Relaxed structures from a DFT study of the hcp Ru(0001) / 4 atomic planes of fcc Rh(111) / hcp Ru(0001) junction

They can include metastable forms and reference structures, such as a clean host or a free molecule. Learned potentials proposed many of the starting structures, and made any amorphous part.

The stack (Rh16Ru40), relaxed in r2SCAN under constraints:
56
Lattice="5.3973 0 0 -2.6986 4.6742 0 0 0 42" pbc="T T F"
Ru 0 1.558 6.5
Ru 2.699 1.558 6.5
Ru -1.349 3.895 6.5
Ru 1.349 3.895 6.5
Ru 0 0 8.633
Ru 2.699 0 8.633
Ru -1.349 2.337 8.633
Ru 1.349 2.337 8.633
Ru 0 1.561 10.763
Ru 2.699 1.561 10.763
Ru -1.349 3.898 10.763
Ru 1.35 3.898 10.763
Ru 0 0.001 12.913
Ru 2.699 0.001 12.913
Ru -1.349 2.338 12.913
Ru 1.35 2.338 12.913
Ru 0 1.56 15.013
Ru 2.699 1.56 15.013
Ru -1.349 3.897 15.013
Ru 1.349 3.897 15.013
Rh 0.001 0.001 17.169
Rh 2.699 0.001 17.169
Rh -1.348 2.338 17.169
Rh 1.35 2.338 17.169
Rh 0.003 1.561 19.381
Rh 2.702 1.561 19.381
Rh -1.346 3.898 19.381
Rh 1.352 3.898 19.381
Rh 1.351 0.78 21.568
Rh 4.049 0.78 21.568
Rh 0.001 3.117 21.568
Rh 2.7 3.117 21.568
Rh 0.004 0.004 23.78
Rh 2.702 0.004 23.78
Rh -1.346 2.341 23.78
Rh 1.353 2.341 23.78
Ru 1.354 0.783 25.936
Ru 4.053 0.783 25.936
Ru 0.005 3.12 25.936
Ru 2.704 3.12 25.936
Ru 0.004 0.005 28.036
Ru 2.703 0.005 28.036
Ru -1.345 2.342 28.036
Ru 1.354 2.342 28.036
Ru 1.354 0.782 30.187
Ru 4.053 0.782 30.187
Ru 0.005 3.119 30.187
Ru 2.703 3.119 30.187
Ru 0.005 0.006 32.316
Ru 2.703 0.006 32.316
Ru -1.345 2.343 32.316
Ru 1.354 2.343 32.316
Ru 1.354 0.785 34.449
Ru 4.053 0.785 34.449
Ru 0.005 3.122 34.449
Ru 2.703 3.122 34.449

The stack (Rh16Ru40), relaxed in r2SCAN under constraints:
56
Lattice="5.3973 0 0 -2.6986 4.6742 0 0 0 42" pbc="T T F"
Ru 0 1.558 6.5
Ru 2.699 1.558 6.5
Ru -1.349 3.895 6.5
Ru 1.349 3.895 6.5
Ru 0 0 8.633
Ru 2.699 0 8.633
Ru -1.349 2.337 8.633
Ru 1.349 2.337 8.633
Ru 0 1.56 10.763
Ru 2.699 1.56 10.763
Ru -1.349 3.898 10.763
Ru 1.35 3.898 10.763
Ru 0.001 0.001 12.908
Ru 2.7 0.001 12.908
Ru -1.348 2.338 12.908
Ru 1.351 2.338 12.908
Ru 0.001 1.559 15.014
Ru 2.7 1.559 15.014
Ru -1.348 3.896 15.014
Ru 1.35 3.896 15.014
Rh -1.348 2.337 17.173
Rh 1.351 2.337 17.173
Rh -2.697 4.674 17.173
Rh 0.002 4.674 17.173
Rh 1.351 0.774 19.402
Rh 4.05 0.774 19.402
Rh 0.002 3.111 19.402
Rh 2.701 3.111 19.402
Rh 0.003 1.555 21.588
Rh 2.702 1.555 21.588
Rh -1.346 3.892 21.588
Rh 1.353 3.892 21.588
Rh -1.346 2.331 23.798
Rh 1.352 2.331 23.798
Rh -2.696 4.668 23.798
Rh 0.003 4.668 23.798
Ru 0.001 1.552 25.953
Ru 2.7 1.552 25.953
Ru -1.348 3.889 25.953
Ru 1.351 3.89 25.953
Ru 1.351 2.33 28.053
Ru 4.05 2.33 28.053
Ru 0.002 4.667 28.053
Ru 2.7 4.667 28.053
Ru 0.002 1.553 30.204
Ru 2.7 1.553 30.204
Ru -1.348 3.89 30.204
Ru 1.351 3.89 30.204
Ru 1.351 2.329 32.333
Ru 4.05 2.329 32.333
Ru 0.002 4.666 32.333
Ru 2.7 4.666 32.333
Ru 0.002 1.55 34.466
Ru 2.7 1.55 34.466
Ru -1.348 3.887 34.466
Ru 1.351 3.887 34.466

The stack (Rh16Ru40), relaxed in r2SCAN under constraints:
56
Lattice="5.3973 0 0 -2.6986 4.6742 0 0 0 42" pbc="T T F"
Ru 0 1.558 6.5
Ru 2.699 1.558 6.5
Ru -1.349 3.895 6.5
Ru 1.349 3.895 6.5
Ru 0 0 8.633
Ru 2.699 0 8.633
Ru -1.349 2.337 8.633
Ru 1.349 2.337 8.633
Ru 0 1.561 10.762
Ru 2.699 1.561 10.762
Ru -1.349 3.898 10.762
Ru 1.349 3.898 10.762
Ru 0 0.001 12.913
Ru 2.699 0.001 12.913
Ru -1.349 2.339 12.913
Ru 1.35 2.339 12.913
Ru 0 1.561 15.013
Ru 2.699 1.561 15.013
Ru -1.349 3.898 15.013
Ru 1.349 3.898 15.013
Rh 0.001 0.003 17.168
Rh 2.7 0.003 17.168
Rh -1.348 2.34 17.168
Rh 1.35 2.34 17.168
Rh 0.001 1.564 19.379
Rh 2.7 1.564 19.379
Rh -1.348 3.901 19.379
Rh 1.351 3.901 19.379
Rh 1.349 0.783 21.564
Rh 4.048 0.783 21.564
Rh 0 3.12 21.564
Rh 2.698 3.12 21.564
Rh -0.001 0.008 23.793
Rh 2.698 0.008 23.793
Rh -1.35 2.345 23.793
Rh 1.349 2.345 23.793
Ru -0.001 1.566 25.952
Ru 2.698 1.566 25.952
Ru -1.35 3.904 25.952
Ru 1.348 3.904 25.952
Ru -0.001 0.008 28.059
Ru 2.698 0.008 28.059
Ru -1.35 2.345 28.059
Ru 1.349 2.345 28.059
Ru -0.002 1.568 30.204
Ru 2.697 1.568 30.204
Ru -1.351 3.905 30.204
Ru 1.348 3.905 30.204
Ru -0.002 0.007 32.334
Ru 2.697 0.007 32.334
Ru -1.351 2.344 32.334
Ru 1.348 2.344 32.334
Ru -0.002 1.565 34.467
Ru 2.697 1.565 34.467
Ru -1.351 3.902 34.467
Ru 1.348 3.902 34.467

The stack (Rh16Ru40), relaxed in r2SCAN under constraints:
56
Lattice="5.3973 0 0 -2.6986 4.6742 0 0 0 42" pbc="T T F"
Ru 0 1.558 6.5
Ru 2.699 1.558 6.5
Ru -1.349 3.895 6.5
Ru 1.349 3.895 6.5
Ru 0 0 8.633
Ru 2.699 0 8.633
Ru -1.349 2.337 8.633
Ru 1.349 2.337 8.633
Ru 0 1.561 10.762
Ru 2.699 1.561 10.762
Ru -1.349 3.899 10.762
Ru 1.35 3.899 10.762
Ru 0 0.002 12.913
Ru 2.699 0.002 12.913
Ru -1.349 2.339 12.913
Ru 1.35 2.339 12.913
Ru 0 1.561 15.013
Ru 2.699 1.561 15.013
Ru -1.349 3.898 15.013
Ru 1.35 3.898 15.013
Rh 0.002 0.003 17.169
Rh 2.701 0.003 17.169
Rh -1.347 2.34 17.169
Rh 1.351 2.34 17.169
Rh 0.003 1.562 19.378
Rh 2.702 1.562 19.378
Rh -1.346 3.899 19.378
Rh 1.352 3.899 19.378
Rh 1.353 0.781 21.562
Rh 4.052 0.781 21.562
Rh 0.004 3.118 21.562
Rh 2.702 3.118 21.562
Rh 0.005 1.561 23.779
Rh 2.703 1.561 23.779
Rh -1.345 3.898 23.779
Rh 1.354 3.898 23.779
Ru 1.354 0.782 25.923
Ru 4.052 0.782 25.923
Ru 0.004 3.119 25.923
Ru 2.703 3.119 25.923
Ru 0.004 1.561 28.026
Ru 2.703 1.561 28.026
Ru -1.345 3.898 28.026
Ru 1.354 3.898 28.026
Ru 1.354 0.783 30.179
Ru 4.053 0.783 30.179
Ru 0.005 3.12 30.179
Ru 2.703 3.12 30.179
Ru 0.005 1.56 32.306
Ru 2.703 1.56 32.306
Ru -1.345 3.897 32.306
Ru 1.354 3.897 32.306
Ru 1.354 0.781 34.44
Ru 4.053 0.781 34.44
Ru 0.005 3.118 34.44
Ru 2.703 3.118 34.44

The stack (Rh16Ru40), relaxed in r2SCAN under constraints:
56
Lattice="5.3973 0 0 -2.6986 4.6742 0 0 0 42" pbc="T T F"
Ru 0 1.558 6.5
Ru 2.699 1.558 6.5
Ru -1.349 3.895 6.5
Ru 1.349 3.895 6.5
Ru 0 0 8.633
Ru 2.699 0 8.633
Ru -1.349 2.337 8.633
Ru 1.349 2.337 8.633
Ru 0 1.561 10.763
Ru 2.699 1.561 10.763
Ru -1.349 3.898 10.763
Ru 1.35 3.898 10.763
Ru 0.001 0.002 12.908
Ru 2.699 0.002 12.908
Ru -1.349 2.339 12.908
Ru 1.35 2.339 12.908
Ru 0.001 1.56 15.015
Ru 2.699 1.56 15.015
Ru -1.349 3.897 15.015
Ru 1.35 3.897 15.015
Rh 0.001 0.002 17.169
Rh 2.699 0.002 17.169
Rh -1.349 2.339 17.169
Rh 1.35 2.339 17.169
Rh 1.351 0.78 19.404
Rh 4.05 0.78 19.404
Rh 0.002 3.117 19.404
Rh 2.7 3.117 19.404
Rh -1.347 2.336 21.596
Rh 1.351 2.336 21.596
Rh -2.697 4.673 21.596
Rh 0.002 4.673 21.596
Rh 0.002 1.556 23.8
Rh 2.701 1.556 23.8
Rh -1.347 3.894 23.8
Rh 1.352 3.894 23.8
Ru -1.345 2.336 25.956
Ru 1.353 2.336 25.956
Ru -2.695 4.673 25.956
Ru 0.004 4.673 25.956
Ru 0.004 1.557 28.056
Ru 2.703 1.557 28.056
Ru -1.345 3.894 28.056
Ru 1.354 3.894 28.056
Ru -1.345 2.335 30.207
Ru 1.354 2.335 30.207
Ru -2.694 4.672 30.207
Ru 0.004 4.672 30.207
Ru 0.005 1.559 32.336
Ru 2.703 1.559 32.336
Ru -1.345 3.896 32.336
Ru 1.354 3.896 32.336
Ru 0.005 0.001 34.469
Ru 2.703 0.001 34.469
Ru -1.345 2.338 34.469
Ru 1.354 2.338 34.469

The stack (Rh16Ru40), relaxed in r2SCAN under constraints:
56
Lattice="5.3973 0 0 -2.6986 4.6742 0 0 0 42" pbc="T T F"
Ru 0 1.558 6.5
Ru 2.699 1.558 6.5
Ru -1.349 3.895 6.5
Ru 1.349 3.895 6.5
Ru 0 0 8.633
Ru 2.699 0 8.633
Ru -1.349 2.337 8.633
Ru 1.349 2.337 8.633
Ru 0 1.56 10.763
Ru 2.699 1.56 10.763
Ru -1.349 3.898 10.763
Ru 1.35 3.898 10.763
Ru 0.001 0.001 12.909
Ru 2.699 0.001 12.909
Ru -1.348 2.338 12.909
Ru 1.35 2.338 12.909
Ru 0.001 1.559 15.014
Ru 2.7 1.559 15.014
Ru -1.348 3.896 15.014
Ru 1.35 3.896 15.014
Rh 0.001 0 17.173
Rh 2.7 0 17.173
Rh -1.348 2.337 17.173
Rh 1.35 2.337 17.173
Rh 1.35 0.775 19.4
Rh 4.049 0.775 19.4
Rh 0.001 3.112 19.4
Rh 2.7 3.112 19.4
Rh 0.004 1.556 21.584
Rh 2.703 1.556 21.584
Rh -1.345 3.893 21.584
Rh 1.353 3.893 21.584
Rh -1.345 2.331 23.812
Rh 1.353 2.331 23.812
Rh -2.695 4.668 23.812
Rh 0.004 4.668 23.812
Ru 1.353 0.773 25.971
Ru 4.052 0.773 25.971
Ru 0.004 3.11 25.971
Ru 2.702 3.11 25.971
Ru -1.345 2.331 28.076
Ru 1.353 2.331 28.076
Ru -2.695 4.668 28.076
Ru 0.004 4.668 28.076
Ru 1.354 0.771 30.222
Ru 4.052 0.771 30.222
Ru 0.004 3.109 30.222
Ru 2.703 3.109 30.222
Ru -1.345 2.332 32.351
Ru 1.354 2.332 32.351
Ru -2.694 4.669 32.351
Ru 0.005 4.669 32.351
Ru 1.354 0.774 34.484
Ru 4.053 0.774 34.484
Ru 0.005 3.111 34.484
Ru 2.703 3.111 34.484

One of the parted halves (Rh16Ru20), relaxed in r2SCAN with the first 8 atoms held:
36
Lattice="5.3973 0 0 -2.6986 4.6742 0 0 0 42" pbc="T T F"
Ru 0 1.558 6.5
Ru 2.699 1.558 6.5
Ru -1.349 3.895 6.5
Ru 1.349 3.895 6.5
Ru 0 0 8.633
Ru 2.699 0 8.633
Ru -1.349 2.337 8.633
Ru 1.349 2.337 8.633
Ru 0 1.56 10.765
Ru 2.7 1.56 10.764
Ru -1.348 3.897 10.765
Ru 1.349 3.897 10.765
Ru 0.002 0.002 12.909
Ru 2.7 0.002 12.91
Ru -1.348 2.339 12.91
Ru 1.351 2.339 12.91
Ru 0.002 1.558 15.017
Ru 2.7 1.558 15.016
Ru -1.348 3.896 15.017
Ru 1.351 3.896 15.017
Rh 0.003 0.003 17.177
Rh 2.702 0.003 17.176
Rh -1.346 2.34 17.176
Rh 1.352 2.341 17.177
Rh 1.353 0.778 19.414
Rh 4.052 0.778 19.414
Rh 0.004 3.115 19.414
Rh 2.703 3.114 19.414
Rh 0.001 1.56 21.58
Rh 2.7 1.559 21.581
Rh -1.349 3.897 21.581
Rh 1.351 3.896 21.581
Rh -1.345 2.335 23.724
Rh 1.354 2.335 23.724
Rh -2.694 4.673 23.725
Rh 0.004 4.672 23.724

One of the parted halves (Ru20), relaxed in r2SCAN with the first 8 atoms held:
20
Lattice="5.3973 0 0 -2.6986 4.6742 0 0 0 42" pbc="T T F"
Ru -1.345 2.332 32.351
Ru 1.354 2.332 32.351
Ru -2.694 4.669 32.351
Ru 0.005 4.669 32.351
Ru 1.354 0.774 34.484
Ru 4.053 0.774 34.484
Ru 0.005 3.111 34.484
Ru 2.703 3.111 34.484
Ru 1.356 0.773 26.012
Ru 4.054 0.774 26.013
Ru 0.005 3.11 26.013
Ru 2.706 3.11 26.013
Ru -1.343 2.333 28.066
Ru 1.355 2.333 28.067
Ru -2.692 4.67 28.067
Ru 0.006 4.67 28.067
Ru 1.355 0.769 30.217
Ru 4.054 0.77 30.217
Ru 0.006 3.107 30.217
Ru 2.704 3.107 30.217
